Relaxed point defects in Ni (Fm-3m)

Each is one defect in a periodic cell, named by the atoms that it adds and removes. Nearby atoms may have rearranged, and its site needn't be the most stable one. Unless it was free, the lattice is the bulk crystal's, which may come from another functional.

One Ni vacancy (Ni63, net moment 46.7 μB), relaxed in r2SCAN:
63
Lattice="6.9566 0 -6.9566 -6.9566 -6.9566 0 0 6.9566 -6.9566" pbc="T T T"
Ni 0 0 -10.449
Ni 1.737 1.737 -10.44
Ni 3.478 3.478 -10.435
Ni 5.219 5.219 -10.44
Ni 0 -1.74 -8.697
Ni -1.74 0 -8.697
Ni 1.74 0 -8.697
Ni 0 1.74 -8.697
Ni 3.483 1.737 -8.694
Ni 1.737 3.483 -8.694
Ni 5.219 3.473 -8.694
Ni 3.473 5.219 -8.694
Ni 0 -3.492 -6.957
Ni -1.74 -1.74 -6.957
Ni 1.74 -1.74 -6.957
Ni -3.492 0 -6.957
Ni 0 0 -6.957
Ni 3.492 0 -6.957
Ni -1.74 1.74 -6.957
Ni 1.74 1.74 -6.957
Ni 5.236 1.721 -6.957
Ni 0 3.492 -6.957
Ni 3.478 3.478 -6.957
Ni 1.721 5.236 -6.957
Ni 0 -5.236 -5.236
Ni -1.737 -3.483 -5.219
Ni 1.737 -3.483 -5.219
Ni -3.483 -1.737 -5.219
Ni 0 -1.74 -5.216
Ni 3.483 -1.737 -5.219
Ni -5.236 0 -5.236
Ni -1.74 0 -5.216
Ni 1.74 0 -5.216
Ni 5.236 0 -5.236
Ni -3.483 1.737 -5.219
Ni 0 1.74 -5.216
Ni 3.483 1.737 -5.219
Ni -1.737 3.483 -5.219
Ni 1.737 3.483 -5.219
Ni 0 5.236 -5.236
Ni -1.737 -5.219 -3.483
Ni -3.478 -3.478 -3.478
Ni 0 -3.478 -3.478
Ni -5.219 -1.737 -3.483
Ni -1.737 -1.737 -3.473
Ni 1.737 -1.737 -3.473
Ni -3.478 0 -3.478
Ni 0 0 -3.464
Ni 3.478 0 -3.478
Ni -1.737 1.737 -3.473
Ni 1.737 1.737 -3.473
Ni 0 3.478 -3.478
Ni -3.483 -5.219 -1.737
Ni -5.219 -3.483 -1.737
Ni -1.737 -3.473 -1.737
Ni -3.473 -1.737 -1.737
Ni 0 -1.721 -1.721
Ni -1.721 0 -1.721
Ni 1.721 0 -1.721
Ni 0 1.721 -1.721
Ni -5.236 -5.236 0
Ni -3.478 -3.478 0
Ni -1.721 -1.721 0
